Relaxed surfaces of Ca2OsNaO6 (P21)

Miller indices refer to the conventional cell with roughly a = 5.5 Å, b = 5.8 Å, c = 9.6 Å, beta = 124.3°. A slab's termination, or an adsorbate's site, needn't be the most stable one. Unless it was free, the lattice is the bulk crystal's, which may come from another functional.

A (001) slab (8 Ca, 4 Na, 24 O and 4 Os atoms, net moment 4 μB), relaxed in r2SCAN:
40
Lattice="5.5148 0 0 0 5.7464 0 0 0 30.9594" pbc="T T F"
O 1.97 0.311 7.822
Na 4.111 5.471 7.924
O 0.316 4.264 8.994
O 5.279 1.037 9.227
Os 1.317 0.032 9.44
Ca 4.111 2.869 9.526
O 2.845 4.655 9.884
O 2.329 1.53 10.113
O 0.803 5.493 11.284
Ca 4.023 0.316 11.44
Ca 1.461 3.219 11.496
O 4.729 2.611 11.631
O 3.178 4.411 12.905
O 2.625 1.831 13.007
Ca 1.378 0.008 13.539
Os 4.143 2.855 13.475
O 0.179 3.825 13.736
O 5.014 1.255 13.904
O 3.571 3.125 15.199
Na 1.28 2.6 15.457
Na 4.17 5.474 15.502
O 1.879 0.252 15.76
O 0.436 4.129 17.055
O 5.271 0.952 17.223
Ca 4.072 2.881 17.42
Os 1.307 5.728 17.484
O 2.825 4.704 17.953
O 2.272 1.537 18.054
O 0.721 5.484 19.328
Ca 3.989 0.346 19.464
Ca 1.427 3.189 19.519
O 4.647 2.62 19.676
O 3.121 4.403 20.847
O 2.605 1.782 21.075
Ca 1.339 5.742 21.434
Os 4.133 2.905 21.519
O 0.171 3.91 21.733
O 5.134 1.39 21.965
Na 1.339 2.598 23.035
O 3.48 3.184 23.138

A (001) slab (8 Ca, 4 Na, 24 O and 4 Os atoms, net moment 3.9 μB), relaxed in r2SCAN with the first 16 atoms held:
40
Lattice="5.5148 0 0 0 5.7464 0 0 0 30.7111" pbc="T T F"
O 2.58 1.83 13.031
O 3.156 4.425 12.952
Os 4.112 2.869 13.489
Ca 1.354 0.014 13.609
O 0.164 3.829 13.786
O 4.976 1.273 13.917
O 3.529 3.132 15.212
Na 1.242 2.609 15.499
Na 4.143 5.482 15.538
O 1.857 0.259 15.826
O 0.409 4.146 17.121
O 5.221 0.955 17.252
Ca 4.032 2.887 17.429
Os 1.273 5.742 17.549
O 2.805 4.704 18.007
O 2.229 1.552 18.085
O 1.926 0.386 7.738
Na 4.022 5.548 7.955
Na 1.329 2.564 8.057
O 0.231 4.298 8.827
O 5.256 1.168 9.095
Os 1.254 0.051 9.428
Ca 4.118 2.948 9.628
O 2.786 4.669 9.848
O 2.287 1.611 10.05
O 0.709 5.514 11.254
Ca 3.938 0.365 11.457
Ca 1.443 3.232 11.591
O 4.722 2.624 11.662
O 0.739 5.532 19.392
Ca 3.979 0.364 19.499
O 4.611 2.667 19.611
Ca 1.371 3.205 19.559
O 3.073 4.363 20.919
O 2.59 1.775 20.966
Os 4.089 2.86 21.516
Ca 1.346 0.028 21.644
O 0.078 3.844 21.681
O 4.968 1.287 21.773
O 3.485 3.047 23.117

A (10-1) slab (8 Ca, 4 Na, 24 O and 4 Os atoms, net moment 4 μB), relaxed in r2SCAN:
40
Lattice="5.7464 0 0 0 7.9894 0 0 0 26.295" pbc="T T F"
O 1.902 5.461 7.657
O 4.548 5.573 8.213
O 3.127 7.746 8.555
Os 2.953 5.972 8.964
Ca 2.76 1.868 9.211
Ca 0.429 4.266 9.175
Na 5.503 7.739 9.185
O 2.75 4.029 9.544
O 0.636 1.889 9.829
O 1.326 6.279 10.027
O 3.824 6.155 10.631
O 4.025 1.559 10.954
O 5.458 3.893 11.276
Os 5.69 2.038 11.665
Ca 3.192 4.08 11.825
Na 2.63 7.725 11.802
Ca 5.743 6.085 11.921
O 0.346 0.31 12.13
O 1.578 2.529 12.518
O 1.871 5.554 13.02
O 4.744 2.413 13.275
O 4.451 5.438 13.777
O 3.219 7.657 14.165
Ca 2.87 1.882 14.374
Na 5.503 0.242 14.493
Ca 0.318 3.887 14.47
Os 2.817 5.93 14.63
O 2.584 4.074 15.019
O 1.152 6.408 15.341
O 0.95 1.812 15.664
O 4.199 1.688 16.268
O 3.509 6.078 16.466
O 5.623 3.938 16.751
Na 2.629 0.228 17.11
Ca 3.302 3.701 17.12
Ca 5.633 6.099 17.084
Os 0.08 1.995 17.331
O 0.253 0.221 17.74
O 1.675 2.394 18.082
O 4.775 2.506 18.638

A (010) slab (8 Ca, 4 Na, 24 O and 4 Os atoms, net moment 4 μB), relaxed in r2SCAN with the first 16 atoms held:
40
Lattice="5.5148 0 0 0.0324 7.9893 0 0 0 26.7912" pbc="T T F"
Na 4.24 7.97 11.719
O 0.811 4.129 11.758
Ca 1.418 1.91 11.997
Os 1.37 5.96 11.979
O 1.954 7.682 12.242
Ca 4.067 4.03 12.341
O 5.318 6.256 12.939
O 5.041 1.602 13.256
O 2.326 5.423 13.535
O 2.645 2.488 13.814
Na 1.307 0.02 14.592
O 4.736 3.86 14.631
Os 4.177 2.03 14.852
Ca 4.129 6.08 14.87
O 3.593 0.307 15.115
Ca 1.48 3.96 15.214
O 5.046 1.494 7.656
O 2.559 2.48 8.168
O 4.658 3.914 8.804
Na 1.346 0.46 8.907
Os 4.115 2.096 9.005
Ca 4.172 6.106 9.241
O 3.574 0.296 9.365
Ca 1.366 3.864 9.592
O 0.12 1.888 10.143
O 0.548 6.366 10.264
O 3.173 2.568 10.647
O 2.896 5.458 10.89
O 0.248 1.696 15.825
O 0.409 6.227 16.255
O 3.266 2.566 16.534
O 2.84 5.666 16.607
Na 4.077 7.664 17.382
O 0.801 4.002 17.548
Ca 1.466 1.89 17.613
Ca 4.136 4.346 17.785
Os 1.334 5.959 17.874
O 1.851 7.722 18.094
O 5.283 6.207 18.744
O 2.369 5.24 19.097

A (110) slab (12 Ca, 6 Na, 36 O and 6 Os atoms, net moment 6 μB), relaxed in r2SCAN with the first 23 atoms held:
60
Lattice="7.9645 0 0 3.8409 8.9357 0 0 0 25.5823" pbc="T T F"
O 9.393 6.992 10.828
Na 5.146 4.122 10.957
Na 9.029 4.111 11.067
O 6.64 8.504 11.473
O 1.597 1.915 11.83
Os 3.346 1.317 12.069
Ca 7.342 1.419 12.133
O 6.832 5.365 12.098
O 3.7 6.444 12.098
O 5.131 0.664 12.175
O 3.94 2.964 12.627
Ca 9.597 7.497 13.106
Ca 5.497 7.505 13.246
O 9.162 4.917 13.285
O 7.171 3.163 13.602
O 2.954 0.778 13.807
Ca 3.415 4.86 13.793
Os 7.385 4.973 13.835
O 11.645 8.878 13.79
O 7.613 6.859 14.157
O 5.575 5.21 14.386
Na 1.327 2.34 14.515
Na 5.21 2.329 14.625
O 7.15 2.395 6.938
Na 6.134 6.331 7.699
O 5.413 3.806 8.317
Os 7.177 3.156 8.467
O 10.701 7.258 8.643
Ca 3.195 3.304 8.66
O 7.726 4.849 8.74
O 7.239 8.213 8.679
O 8.975 2.58 8.817
Ca 1.674 0.377 9.615
Ca 5.27 0.138 9.674
O 5.032 6.571 9.765
O 6.652 2.283 9.975
O 2.994 4.93 10.08
O 3.651 1.761 10.206
Ca 7.267 6.641 10.264
Os 3.267 6.765 10.252
O 11.493 8.622 10.669
O 10.764 6.704 15.026
O 5.712 0.168 15.291
O 3.275 3.246 15.61
Os 11.315 8.48 15.631
O 7.885 4.661 15.685
O 5.133 7.833 15.69
Ca 7.363 8.566 15.692
O 8.108 1.215 16.11
Ca 5.925 5.858 16.63
Ca 9.531 5.974 16.823
O 5.524 3.458 17.008
Ca 7.708 3.027 17.179
O 10.814 8.028 17.294
Os 3.646 3.461 17.371
O 7.716 7.136 17.351
O 1.812 3.721 17.724
O 3.868 5.194 17.79
O 3.791 1.996 18.319
Na 8.805 8.801 18.397
